Relaxed surfaces of NbNi14H16Cu14Co (P4)

Miller indices refer to the conventional cell with roughly a = 5.8 Å, c = 11.0 Å. A slab's termination, or an adsorbate's site, needn't be the most stable one. Unless it was free, the lattice is the bulk crystal's, which may come from another functional.

A (001) slab (2 Co, 28 Cu, 32 H, 2 Nb and 28 Ni atoms), relaxed in RPBE with the first 20 atoms held:
92
Lattice="8.3541 0 0 0 8.3541 0 0 0 24.2903" pbc="T T F"
Ni 4.177 0 11.139
Ni 0 4.177 11.139
Cu 6.672 0.844 11.176
Cu 0.844 1.682 11.176
Cu 3.333 2.495 11.176
Cu 5.859 3.333 11.176
Cu 2.495 5.021 11.176
Cu 5.021 5.859 11.176
Cu 7.51 6.672 11.176
Cu 1.682 7.51 11.176
Cu 0 0 12.894
Cu 2.528 0.824 12.942
Cu 5.001 1.649 12.942
Cu 7.53 2.528 12.942
Cu 1.649 3.353 12.942
Cu 4.177 4.177 12.894
Cu 6.705 5.001 12.942
Cu 0.824 5.826 12.942
Cu 3.353 6.705 12.942
Cu 5.826 7.53 12.942
H 0 0 7.271
H 2.478 0.829 7.302
H 5.006 1.699 7.302
H 7.525 2.478 7.302
H 1.699 3.348 7.302
H 4.177 4.177 7.271
H 6.655 5.006 7.302
H 0.829 5.876 7.302
H 3.348 6.655 7.302
H 5.876 7.525 7.302
Ni 4.177 0 7.621
Ni 6.702 0.844 7.582
Ni 0.844 1.652 7.582
Ni 3.333 2.525 7.582
Ni 5.83 3.333 7.582
Ni 0 4.177 7.621
Ni 2.525 5.021 7.582
Ni 5.021 5.83 7.582
Ni 7.51 6.702 7.582
Ni 1.652 7.51 7.582
Cu 0 0 9.402
H 4.177 0 9.414
Cu 2.461 0.845 9.386
Cu 5.022 1.716 9.386
Cu 7.509 2.461 9.386
Cu 1.716 3.332 9.386
H 0 4.177 9.414
Cu 4.177 4.177 9.402
Cu 6.638 5.022 9.386
Cu 0.845 5.893 9.386
Cu 3.332 6.638 9.386
Cu 5.893 7.509 9.386
H 0 0 14.756
Co 4.177 0 14.816
Ni 6.693 0.814 14.823
Ni 0.814 1.661 14.823
Ni 3.363 2.516 14.823
Ni 5.838 3.363 14.823
Co 0 4.177 14.816
H 4.177 4.177 14.756
Ni 2.516 4.991 14.823
Ni 4.991 5.838 14.823
Ni 7.54 6.693 14.823
Ni 1.661 7.54 14.823
H 2.59 0.823 14.918
H 5 1.587 14.918
H 7.531 2.59 14.918
H 1.587 3.354 14.918
H 6.767 5 14.918
H 0.823 5.764 14.918
H 3.354 6.767 14.918
H 5.764 7.531 14.918
H 4.177 0 16.623
H 0 4.177 16.623
Ni 2.516 0.862 16.707
Ni 5.039 1.661 16.707
Ni 7.492 2.516 16.707
Ni 1.661 3.315 16.707
Ni 6.693 5.039 16.707
Ni 0.862 5.838 16.707
Ni 3.315 6.693 16.707
Ni 5.838 7.492 16.707
Nb 0 0 16.783
Nb 4.177 4.177 16.783
H 6.39 0.599 17.399
H 0.599 1.964 17.399
H 3.578 2.213 17.399
H 6.141 3.578 17.399
H 2.213 4.776 17.399
H 4.776 6.141 17.399
H 7.755 6.39 17.399
H 1.964 7.755 17.399

A (001) slab with H added as an adsorbate (2 Co, 28 Cu, 33 H, 2 Nb and 28 Ni atoms), relaxed in RPBE with the first 52 atoms held:
93
Lattice="8.3541 0 0 0 8.3541 0 0 0 24.2903" pbc="T T F"
H 0 0 6.021
H 4.177 4.177 6.021
H 2.478 0.829 6.052
H 5.006 1.699 6.052
H 7.525 2.478 6.052
H 1.699 3.348 6.052
H 6.655 5.006 6.052
H 0.829 5.876 6.052
H 3.348 6.655 6.052
H 5.876 7.525 6.052
Ni 6.702 0.844 6.332
Ni 0.844 1.652 6.332
Ni 3.333 2.525 6.332
Ni 5.83 3.333 6.332
Ni 2.525 5.021 6.332
Ni 5.021 5.83 6.332
Ni 7.51 6.702 6.332
Ni 1.652 7.51 6.332
Ni 4.177 0 6.371
Ni 0 4.177 6.371
Cu 2.461 0.845 8.136
Cu 5.022 1.716 8.136
Cu 7.509 2.461 8.136
Cu 1.716 3.332 8.136
Cu 6.638 5.022 8.136
Cu 0.845 5.893 8.136
Cu 3.332 6.638 8.136
Cu 5.893 7.509 8.136
Cu 0 0 8.152
H 4.177 0 8.164
H 0 4.177 8.164
Cu 4.177 4.177 8.152
Ni 4.177 0 9.889
Cu 6.672 0.844 9.926
Cu 0.844 1.682 9.926
Cu 3.333 2.495 9.926
Cu 5.859 3.333 9.926
Ni 0 4.177 9.889
Cu 2.495 5.021 9.926
Cu 5.021 5.859 9.926
Cu 7.51 6.672 9.926
Cu 1.682 7.51 9.926
Cu 0 0 11.644
Cu 4.177 4.177 11.644
Cu 2.528 0.824 11.692
Cu 5.001 1.649 11.692
Cu 7.53 2.528 11.692
Cu 1.649 3.353 11.692
Cu 6.705 5.001 11.692
Cu 0.824 5.826 11.692
Cu 3.353 6.705 11.692
Cu 5.826 7.53 11.692
Ni 3.35 2.522 13.533
Ni 5.834 3.375 13.544
H 4.177 4.185 13.484
Ni 2.524 4.983 13.547
Ni 5.008 5.835 13.55
Co 4.169 0.005 13.583
Ni 6.685 0.807 13.618
H 5.005 1.586 13.634
Ni 0.782 1.653 13.592
Co 0.012 4.182 13.605
Ni 7.548 6.704 13.573
H 3.337 6.78 13.637
Ni 1.661 7.533 13.578
H 0.004 8.352 13.555
H 2.571 0.778 13.674
H 7.561 2.608 13.673
H 1.599 3.326 13.672
H 6.793 5.028 13.675
H 0.832 5.783 13.698
H 5.753 7.543 13.655
H 4.166 0.02 15.44
Ni 4.992 1.697 15.4
H 0.063 4.153 15.409
Ni 3.361 6.661 15.408
Ni 5.761 7.485 15.442
Ni 2.536 0.853 15.46
Ni 7.384 2.602 15.452
Ni 1.684 3.251 15.453
Nb 4.186 4.176 15.507
Ni 6.727 5.1 15.458
Ni 0.974 5.797 15.513
Nb 8.276 8.35 15.612
H 1.783 7.247 15.982
H 3.606 2.206 16.14
H 4.808 6.128 16.13
H 1.302 1.565 16.19
H 6.158 3.698 16.193
H 2.222 4.63 16.224
H 7.933 6.269 16.206
H 7.528 1.505 16.607
H 6.652 8.013 16.657

A (001) slab with H added as an adsorbate (2 Co, 28 Cu, 33 H, 2 Nb and 28 Ni atoms), relaxed in RPBE with the first 52 atoms held:
93
Lattice="8.3541 0 0 0 8.3541 0 0 0 24.2903" pbc="T T F"
H 0 0 6.021
H 4.177 4.177 6.021
H 2.478 0.829 6.052
H 5.006 1.699 6.052
H 7.525 2.478 6.052
H 1.699 3.348 6.052
H 6.655 5.006 6.052
H 0.829 5.876 6.052
H 3.348 6.655 6.052
H 5.876 7.525 6.052
Ni 6.702 0.844 6.332
Ni 0.844 1.652 6.332
Ni 3.333 2.525 6.332
Ni 5.83 3.333 6.332
Ni 2.525 5.021 6.332
Ni 5.021 5.83 6.332
Ni 7.51 6.702 6.332
Ni 1.652 7.51 6.332
Ni 4.177 0 6.371
Ni 0 4.177 6.371
Cu 2.461 0.845 8.136
Cu 5.022 1.716 8.136
Cu 7.509 2.461 8.136
Cu 1.716 3.332 8.136
Cu 6.638 5.022 8.136
Cu 0.845 5.893 8.136
Cu 3.332 6.638 8.136
Cu 5.893 7.509 8.136
Cu 0 0 8.152
H 4.177 0 8.164
H 0 4.177 8.164
Cu 4.177 4.177 8.152
Ni 4.177 0 9.889
Cu 6.672 0.844 9.926
Cu 0.844 1.682 9.926
Cu 3.333 2.495 9.926
Cu 5.859 3.333 9.926
Ni 0 4.177 9.889
Cu 2.495 5.021 9.926
Cu 5.021 5.859 9.926
Cu 7.51 6.672 9.926
Cu 1.682 7.51 9.926
Cu 0 0 11.644
Cu 4.177 4.177 11.644
Cu 2.528 0.824 11.692
Cu 5.001 1.649 11.692
Cu 7.53 2.528 11.692
Cu 1.649 3.353 11.692
Cu 6.705 5.001 11.692
Cu 0.824 5.826 11.692
Cu 3.353 6.705 11.692
Cu 5.826 7.53 11.692
H 0 0 13.468
H 4.177 4.177 13.506
Co 4.177 0 13.561
Ni 6.698 0.815 13.578
Ni 0.815 1.656 13.578
Ni 3.363 2.517 13.569
Ni 5.837 3.363 13.569
Co 0 4.177 13.561
Ni 2.517 4.991 13.569
Ni 4.991 5.837 13.569
Ni 7.539 6.698 13.578
Ni 1.656 7.539 13.578
H 2.562 0.808 13.669
H 5.003 1.583 13.661
H 7.546 2.562 13.669
H 1.583 3.351 13.661
H 6.771 5.003 13.661
H 0.808 5.793 13.669
H 3.351 6.771 13.661
H 5.793 7.546 13.669
H 4.177 0 15.368
Ni 2.528 0.864 15.448
Ni 5.042 1.656 15.449
Ni 7.49 2.528 15.448
Ni 1.656 3.312 15.449
H 0 4.177 15.368
Ni 6.698 5.042 15.449
Ni 0.864 5.826 15.448
Ni 3.312 6.698 15.449
Ni 5.826 7.49 15.448
Nb 4.177 4.177 15.535
Nb 0 0 15.669
H 6.342 0.614 16.139
H 0.614 2.012 16.139
H 3.585 2.219 16.143
H 6.135 3.585 16.143
H 2.219 4.769 16.143
H 4.769 6.135 16.143
H 7.74 6.342 16.139
H 2.012 7.74 16.139
H 0 0 17.45

A (001) slab (2 Co, 28 Cu, 32 H, 2 Nb and 28 Ni atoms), relaxed in RPBE with the first 52 atoms held:
92
Lattice="8.3541 0 0 0 8.3541 0 0 0 24.2903" pbc="T T F"
H 0 0 6.021
H 4.177 4.177 6.021
H 2.478 0.829 6.052
H 5.006 1.699 6.052
H 7.525 2.478 6.052
H 1.699 3.348 6.052
H 6.655 5.006 6.052
H 0.829 5.876 6.052
H 3.348 6.655 6.052
H 5.876 7.525 6.052
Ni 6.702 0.844 6.332
Ni 0.844 1.652 6.332
Ni 3.333 2.525 6.332
Ni 5.83 3.333 6.332
Ni 2.525 5.021 6.332
Ni 5.021 5.83 6.332
Ni 7.51 6.702 6.332
Ni 1.652 7.51 6.332
Ni 4.177 0 6.371
Ni 0 4.177 6.371
Cu 2.461 0.845 8.136
Cu 5.022 1.716 8.136
Cu 7.509 2.461 8.136
Cu 1.716 3.332 8.136
Cu 6.638 5.022 8.136
Cu 0.845 5.893 8.136
Cu 3.332 6.638 8.136
Cu 5.893 7.509 8.136
Cu 0 0 8.152
H 4.177 0 8.164
H 0 4.177 8.164
Cu 4.177 4.177 8.152
Ni 4.177 0 9.889
Cu 6.672 0.844 9.926
Cu 0.844 1.682 9.926
Cu 3.333 2.495 9.926
Cu 5.859 3.333 9.926
Ni 0 4.177 9.889
Cu 2.495 5.021 9.926
Cu 5.021 5.859 9.926
Cu 7.51 6.672 9.926
Cu 1.682 7.51 9.926
Cu 0 0 11.644
Cu 4.177 4.177 11.644
Cu 2.528 0.824 11.692
Cu 5.001 1.649 11.692
Cu 7.53 2.528 11.692
Cu 1.649 3.353 11.692
Cu 6.705 5.001 11.692
Cu 0.824 5.826 11.692
Cu 3.353 6.705 11.692
Cu 5.826 7.53 11.692
H 0 0.002 13.505
Ni 3.372 2.528 13.546
Ni 5.826 3.371 13.547
H 4.176 4.179 13.504
Ni 2.526 4.983 13.546
Ni 4.983 5.827 13.547
Ni 6.685 0.787 13.585
Ni 0.787 1.67 13.586
Co 8.353 4.177 13.608
Ni 7.567 6.686 13.583
Ni 1.669 7.57 13.585
Co 4.178 8.353 13.607
H 2.603 0.805 13.677
H 5.007 1.569 13.667
H 7.546 2.602 13.68
H 1.567 3.349 13.662
H 6.785 4.999 13.664
H 0.81 5.754 13.68
H 3.354 6.782 13.662
H 5.758 7.549 13.68
H 4.182 -0.001 15.424
Ni 5.047 1.635 15.446
Ni 1.638 3.307 15.444
H 8.348 4.178 15.427
Ni 6.718 5.051 15.442
Ni 3.303 6.714 15.442
Nb 0 0.003 15.533
Ni 2.53 0.957 15.456
Ni 7.393 2.531 15.458
Nb 4.174 4.178 15.527
Ni 0.951 5.828 15.459
Ni 5.824 7.398 15.457
H 6.69 1.211 16.178
H 1.212 1.663 16.171
H 3.712 2.198 16.217
H 6.149 3.725 16.219
H 2.212 4.632 16.225
H 4.631 6.143 16.22
H 7.149 6.687 16.17
H 1.662 7.147 16.174
